Relaxed point defects in Sc8Zr4Co2Si2InRe (Immm)

Each is one defect in a periodic cell, named by the atoms that it adds and removes. Nearby atoms may have rearranged, and its site needn't be the most stable one. Unless it was free, the lattice is the bulk crystal's, which may come from another functional.

One Sc vacancy (Co8In4Re4Sc31Si8Zr16), relaxed in r2SCAN:
71
Lattice="8.7663 8.7408 0 0 -8.7408 9.652 17.5325 -17.4816 19.3039" pbc="T T T"
Zr 1.667 0.01 1.64
Sc 8.724 6.067 2.21
Sc 4.362 1.688 2.629
Sc 6.662 -1.596 4.846
Re 4.378 -0.01 4.81
Sc 6.645 1.575 4.847
Co 4.216 -3.084 4.91
Si 8.745 0.005 5.986
Zr 2.665 -4.362 6.444
Zr 6.055 -4.36 6.425
Sc 13.136 1.711 7.015
Sc 8.76 -2.687 7.451
Zr 10.404 0 8.057
Si 4.373 -4.352 8.483
Sc 6.456 -5.927 9.637
Sc 6.459 -2.791 9.637
In 4.368 -8.736 9.662
Co 8.755 -7.44 9.664
Sc 11.071 -5.925 9.714
Re 8.761 -4.359 9.668
Sc 11.069 -2.793 9.712
Co 8.763 -1.27 9.661
Si 13.245 -4.358 10.918
Zr 7.083 -8.726 11.268
Zr 10.422 -8.736 11.293
Sc 8.723 -6.041 11.864
Sc 17.426 -2.69 11.868
Sc 4.427 -10.492 12.295
Sc 13.199 -6.959 12.291
Zr 11.39 -4.355 12.828
Si 8.735 -8.747 13.336
In 8.745 -13.11 14.498
Co 13.117 -11.809 14.482
Sc 10.831 -10.311 14.468
Sc 15.417 -10.297 14.497
Re 13.151 -8.708 14.46
Sc 10.857 -7.153 14.454
Sc 15.44 -7.119 14.479
Co 12.986 -5.633 14.56
Si 17.51 -8.729 15.635
Zr 11.505 -13.099 16.098
Zr 14.778 -13.104 16.143
Sc 13.123 -10.404 16.672
Sc 21.883 -7.06 16.672
Sc 8.761 -14.775 17.107
Sc 17.501 -11.419 17.117
Zr 15.841 -8.733 17.682
Zr 19.16 -8.727 17.716
Si 13.111 -13.094 18.216
In 13.126 -17.462 19.315
Co 17.549 -16.171 19.33
Sc 15.196 -14.677 19.273
Sc 19.824 -14.682 19.297
Re 17.53 -13.123 19.322
Sc 15.207 -11.521 19.291
Sc 19.812 -11.514 19.332
Co 17.521 -10.022 19.316
Si 21.894 -13.099 20.453
Zr 15.833 -17.474 20.921
Zr 17.437 -14.758 21.467
Sc 13.126 -19.147 21.936
Zr 20.18 -13.101 22.49
Zr 23.532 -13.099 22.538
Si 17.503 -17.447 22.98
In 17.483 -21.841 24.14
Sc 19.617 -19.047 24.107
Sc 19.589 -15.884 24.115
Co 21.877 -14.395 24.132
Sc 21.893 -19.175 26.326
Sc 17.499 -23.552 26.747
Zr 24.6 -17.477 27.329

One Zr vacancy (Co8In4Re4Sc32Si8Zr15), relaxed in r2SCAN:
71
Lattice="8.7663 8.7408 0 0 -8.7408 9.652 17.5325 -17.4816 19.3039" pbc="T T T"
Sc 8.839 6.13 2.197
Sc 4.312 1.655 2.635
In 0.008 -4.367 4.825
Co 4.4 -3.086 4.833
Sc 6.678 -1.577 4.813
Sc 6.678 1.577 4.813
Si 8.777 0 6.004
Zr 6.044 -4.376 6.425
Zr 2.717 -4.375 6.459
Sc 13.176 1.673 7.035
Sc 8.77 -2.665 7.465
Zr 10.468 0 8.059
Si 4.391 -4.375 8.505
Sc 11.061 -5.935 9.648
Sc 11.077 -2.76 9.642
Co 8.633 -1.277 9.581
In 13.163 0 9.634
Co 8.766 -7.446 9.658
Sc 6.477 -5.953 9.67
Re 8.795 -4.348 9.675
Sc 6.499 -2.794 9.691
Si 13.149 -4.347 10.808
Zr 7.068 -8.741 11.29
Zr 10.413 -8.741 11.26
Sc 8.773 -6.046 11.859
Sc 17.539 -2.695 11.859
Sc 4.312 -10.396 12.287
Sc 13.138 -7.058 12.281
Zr 11.498 -4.37 12.878
Zr 14.834 -4.358 12.851
Si 8.769 -8.741 13.339
Sc 15.488 -10.307 14.428
Sc 15.488 -7.174 14.428
Co 13.169 -11.818 14.479
Sc 10.868 -10.307 14.503
Re 13.176 -8.741 14.474
Sc 10.868 -7.175 14.503
Co 13.169 -5.663 14.479
In 17.54 -4.374 14.477
Si 17.532 -8.741 15.573
Zr 11.484 -13.107 16.111
Zr 14.81 -13.106 16.076
Sc 13.176 -10.414 16.687
Sc 21.914 -7.044 16.699
Sc 8.771 -14.781 17.116
Sc 17.537 -11.441 17.116
Zr 15.922 -8.741 17.689
Zr 19.192 -8.741 17.657
Si 13.158 -13.107 18.157
Co 17.399 -16.204 19.233
In 13.132 -17.482 19.314
Sc 15.266 -14.688 19.343
Sc 19.844 -14.721 19.294
Re 17.561 -13.133 19.327
Sc 15.243 -11.528 19.322
Sc 19.828 -11.547 19.3
Co 17.532 -10.035 19.31
Si 21.915 -13.134 20.46
Zr 15.811 -17.482 20.97
Sc 17.605 -14.871 21.501
Sc 13.138 -19.165 21.932
Zr 20.264 -13.111 22.53
Zr 23.601 -13.123 22.503
Si 17.672 -17.482 22.872
Co 21.932 -14.396 24.137
Sc 19.631 -19.059 24.173
Re 21.934 -17.482 24.164
Sc 19.631 -15.904 24.173
Sc 21.914 -19.178 26.351
Sc 17.537 -23.557 26.769
Zr 24.613 -17.482 27.359

One Re vacancy (Co8In4Re3Sc32Si8Zr16), relaxed in r2SCAN:
71
Lattice="8.7663 8.7408 0 0 -8.7408 9.652 17.5325 -17.4816 19.3039" pbc="T T T"
Zr 1.66 0 1.587
Sc 8.767 6.054 2.2
Sc 4.383 1.675 2.677
In 0 -4.37 4.826
Co 4.383 -3.113 4.826
Sc 6.692 -1.596 4.826
Sc 6.692 1.596 4.826
Si 8.736 0 5.979
Zr 2.715 -4.364 6.444
Zr 6.052 -4.364 6.444
Sc 13.149 1.683 7.025
Sc 8.766 -2.687 7.452
Zr 10.437 0 8.01
Si 4.383 -4.353 8.498
Sc 6.472 -5.947 9.645
Sc 11.061 -2.794 9.645
In 4.383 -8.741 9.676
Co 8.766 -7.446 9.652
Sc 11.061 -5.947 9.659
Re 8.766 -4.37 9.652
Sc 6.472 -2.794 9.659
Co 8.766 -1.295 9.652
Si 13.149 -4.353 10.806
Zr 7.107 -8.741 11.239
Zr 10.437 -8.741 11.294
Sc 8.766 -6.054 11.852
Sc 17.532 -2.687 11.852
Sc 4.383 -10.416 12.329
Sc 13.149 -7.058 12.279
Zr 11.481 -4.364 12.86
Zr 14.818 -4.364 12.86
Si 8.736 -8.741 13.325
In 8.766 -13.111 14.478
Co 13.149 -11.801 14.478
Sc 10.847 -10.311 14.478
Sc 15.451 -10.311 14.478
Re 13.149 -8.741 14.478
Sc 10.847 -7.17 14.478
Sc 15.451 -7.17 14.478
Co 13.149 -5.681 14.478
Si 17.563 -8.741 15.631
Zr 11.481 -13.118 16.096
Zr 14.818 -13.118 16.096
Sc 21.916 -7.065 16.626
Sc 13.149 -10.423 16.677
Sc 8.767 -14.795 17.104
Sc 17.533 -11.428 17.104
Zr 15.862 -8.741 17.662
Zr 19.192 -8.741 17.717
Si 13.149 -13.129 18.15
Co 17.533 -16.187 19.304
Sc 15.238 -14.688 19.311
Sc 19.827 -14.688 19.297
Re 17.533 -13.111 19.304
Sc 15.238 -11.535 19.297
Sc 19.827 -11.535 19.311
Co 17.533 -10.036 19.304
In 21.916 -8.741 19.28
Si 21.916 -13.129 20.458
Zr 15.862 -17.482 20.946
Sc 17.533 -14.795 21.504
Sc 13.149 -19.164 21.931
Zr 20.247 -13.118 22.512
Zr 23.584 -13.118 22.512
Si 17.563 -17.482 22.977
Sc 19.607 -19.077 24.13
Sc 19.607 -15.886 24.13
Co 21.916 -14.368 24.13
Sc 21.916 -19.157 26.278
Sc 17.532 -23.535 26.756
Zr 24.639 -17.482 27.369

One Co vacancy (Co7In4Re4Sc32Si8Zr16, net moment 1.6 μB), relaxed in r2SCAN:
71
Lattice="8.7663 8.7408 0 0 -8.7408 9.652 17.5325 -17.4816 19.3039" pbc="T T T"
Zr 1.762 -0.064 1.673
Sc 8.766 6.072 2.201
Sc 4.396 1.681 2.62
Co 4.383 -3.089 4.826
Sc 6.677 -1.57 4.833
Re 4.383 -0.001 4.826
Sc 6.673 1.569 4.842
In 8.766 4.345 4.848
Si 8.766 -0.017 6.021
Zr 6.046 -4.369 6.427
Zr 2.702 -4.383 6.464
Sc 13.163 1.681 7.032
Sc 8.766 -2.668 7.451
Zr 10.528 -0.064 7.979
Si 4.394 -4.367 8.499
Co 8.766 -7.428 9.652
Sc 6.488 -5.933 9.652
Sc 11.045 -5.933 9.652
Re 8.766 -4.35 9.652
Sc 6.472 -2.776 9.652
Sc 11.06 -2.776 9.652
Co 8.766 -1.178 9.652
In 13.168 -0.02 9.652
Si 13.138 -4.367 10.805
Zr 7.111 -8.73 11.275
Zr 10.422 -8.73 11.275
Sc 8.766 -6.042 11.86
Sc 17.533 -2.695 11.852
Sc 4.417 -10.435 12.284
Sc 13.136 -7.06 12.272
Zr 14.83 -4.383 12.84
Zr 11.487 -4.369 12.877
Si 8.766 -8.735 13.347
Co 13.149 -11.829 14.478
Sc 10.855 -10.311 14.485
Sc 15.443 -10.311 14.471
Re 13.149 -8.742 14.478
Sc 10.86 -7.171 14.494
Sc 15.439 -7.171 14.462
Co 13.149 -5.665 14.478
In 17.533 -4.396 14.455
Si 17.533 -8.735 15.608
Zr 11.487 -13.11 16.079
Zr 14.83 -13.124 16.116
Sc 13.183 -10.435 16.672
Sc 21.902 -7.06 16.684
Sc 8.766 -14.782 17.096
Sc 17.533 -11.436 17.104
Zr 15.877 -8.73 17.681
Zr 19.188 -8.73 17.681
Si 13.138 -13.107 18.151
Sc 15.18 -14.658 19.304
Sc 19.885 -14.658 19.304
Re 17.533 -13.11 19.304
Sc 15.233 -11.525 19.304
Sc 19.832 -11.525 19.304
Co 17.533 -10 19.304
In 21.897 -8.761 19.304
Si 21.927 -13.107 20.456
Zr 15.771 -17.546 20.977
Sc 17.533 -14.823 21.425
Sc 13.116 -19.176 21.936
Zr 20.235 -13.124 22.492
Zr 23.578 -13.11 22.529
Si 17.533 -17.499 22.935
Sc 19.622 -19.052 24.123
Sc 19.626 -15.912 24.114
Co 21.916 -14.405 24.13
Sc 21.882 -19.176 26.324
Sc 17.533 -23.564 26.834
Zr 24.537 -17.546 27.283

One In vacancy (Co8In3Re4Sc32Si8Zr16), relaxed in r2SCAN:
71
Lattice="8.7663 8.7408 0 0 -8.7408 9.652 17.5325 -17.4816 19.3039" pbc="T T T"
Zr 1.669 -0.002 1.622
Sc 8.766 6.047 2.174
Sc 4.394 1.688 2.614
In 0 -4.37 4.826
Co 4.416 -3.085 4.826
Sc 6.629 -1.504 4.826
Re 4.383 0 4.826
Sc 6.676 1.608 4.826
Si 8.766 0.017 5.975
Zr 2.724 -4.37 6.453
Zr 6.018 -4.37 6.461
Sc 13.139 1.688 7.038
Sc 8.766 -2.667 7.417
Zr 10.435 0.002 8.03
Si 4.378 -4.37 8.501
Co 8.766 -7.45 9.634
Sc 6.483 -5.945 9.633
Sc 11.05 -5.945 9.633
Re 8.766 -4.37 9.585
Sc 6.483 -2.796 9.633
Sc 11.05 -2.796 9.633
Co 8.766 -1.29 9.634
In 4.383 -8.741 9.652
Si 13.144 -4.37 10.803
Zr 7.098 -8.739 11.274
Zr 10.435 -8.739 11.274
Sc 8.766 -6.047 11.826
Sc 17.533 -2.667 11.887
Sc 4.373 -10.429 12.266
Sc 13.139 -7.052 12.266
Zr 14.784 -4.37 12.843
Zr 11.49 -4.37 12.851
Si 8.766 -8.724 13.329
Co 13.116 -11.825 14.478
Sc 15.443 -10.349 14.478
Sc 10.904 -10.244 14.478
Re 13.149 -8.741 14.478
Sc 15.395 -7.237 14.478
Sc 10.856 -7.132 14.478
Co 13.182 -5.656 14.478
Si 17.533 -8.758 15.627
Zr 11.514 -13.111 16.113
Zr 14.809 -13.111 16.105
Sc 13.16 -10.429 16.69
Sc 21.926 -7.052 16.69
Sc 8.766 -14.815 17.069
Sc 17.533 -11.435 17.13
Zr 15.864 -8.742 17.682
Zr 19.201 -8.742 17.682
Si 13.155 -13.111 18.153
In 13.149 -17.482 19.304
Co 17.533 -16.191 19.322
Sc 15.249 -14.686 19.323
Sc 19.816 -14.686 19.323
Sc 15.249 -11.537 19.323
Sc 19.816 -11.537 19.323
Co 17.533 -10.031 19.322
Re 17.533 -13.111 19.371
Si 21.921 -13.111 20.455
Zr 15.864 -17.483 20.926
Sc 17.533 -14.815 21.539
Sc 13.16 -19.17 21.918
Zr 20.281 -13.111 22.495
Zr 23.575 -13.111 22.503
Si 17.533 -17.499 22.981
Sc 19.622 -19.09 24.13
Sc 19.67 -15.978 24.13
Co 21.883 -14.397 24.13
Sc 21.905 -19.17 26.342
Sc 17.533 -23.528 26.782
Zr 24.63 -17.48 27.334

One Si vacancy (Co8In4Re4Sc32Si7Zr16, net moment 0.5 μB), relaxed in r2SCAN:
71
Lattice="8.7663 8.7408 0 0 -8.7408 9.652 17.5325 -17.4816 19.3039" pbc="T T T"
Zr 1.634 0 1.615
Sc 8.766 5.953 2.178
Sc 4.36 1.678 2.629
Co 4.376 -3.081 4.833
Sc 6.66 -1.563 4.827
Sc 6.66 1.563 4.827
In 8.766 4.338 4.831
Si 8.766 0 5.989
Zr 2.715 -4.381 6.449
Zr 6.051 -4.36 6.449
Sc 13.163 1.682 7.026
Sc 8.766 -2.678 7.463
Zr 10.441 0 8.035
Si 4.383 -4.37 8.506
Co 8.766 -7.452 9.641
Sc 6.471 -5.949 9.646
Sc 11.061 -5.949 9.646
Re 8.766 -4.378 9.64
In 4.37 -8.741 9.654
Sc 6.468 -2.785 9.656
Sc 11.065 -2.785 9.656
Co 8.766 -1.287 9.756
Si 13.149 -4.37 10.809
Zr 7.095 -8.741 11.257
Zr 10.438 -8.741 11.257
Sc 8.766 -6.077 11.843
Sc 17.533 -2.663 11.843
Sc 4.36 -10.418 12.281
Sc 13.173 -7.063 12.281
Zr 11.487 -4.382 12.868
Zr 14.812 -4.359 12.868
Si 8.766 -8.741 13.324
In 8.766 -13.079 14.483
Co 13.156 -11.821 14.485
Sc 10.873 -10.304 14.479
Sc 15.462 -10.329 14.467
Re 13.192 -8.741 14.483
Sc 10.873 -7.177 14.479
Sc 15.462 -7.153 14.467
Co 13.156 -5.66 14.485
Si 17.533 -8.741 15.51
Zr 11.481 -13.101 16.101
Zr 14.817 -13.121 16.101
Sc 13.163 -10.423 16.678
Sc 21.902 -7.058 16.678
Sc 8.766 -14.793 17.087
Sc 17.533 -11.429 17.087
Zr 15.903 -8.741 17.638
Zr 19.162 -8.741 17.638
Si 13.149 -13.111 18.158
In 13.162 -17.482 19.306
Sc 15.234 -14.697 19.308
Sc 19.831 -14.697 19.308
Re 17.533 -13.103 19.292
Sc 15.238 -11.532 19.298
Sc 19.827 -11.532 19.298
Co 17.533 -10.03 19.292
Co 17.533 -16.195 19.408
Si 21.916 -13.111 20.461
Zr 15.899 -17.482 20.919
Sc 17.533 -14.694 21.482
Sc 13.173 -19.159 21.932
Zr 20.254 -13.099 22.52
Zr 23.578 -13.123 22.52
Sc 19.603 -19.069 24.119
Re 21.873 -17.482 24.135
Sc 19.603 -15.894 24.119
Co 21.909 -14.401 24.137
Sc 21.902 -19.164 26.33
Sc 17.533 -23.544 26.767
Zr 24.624 -17.482 27.339
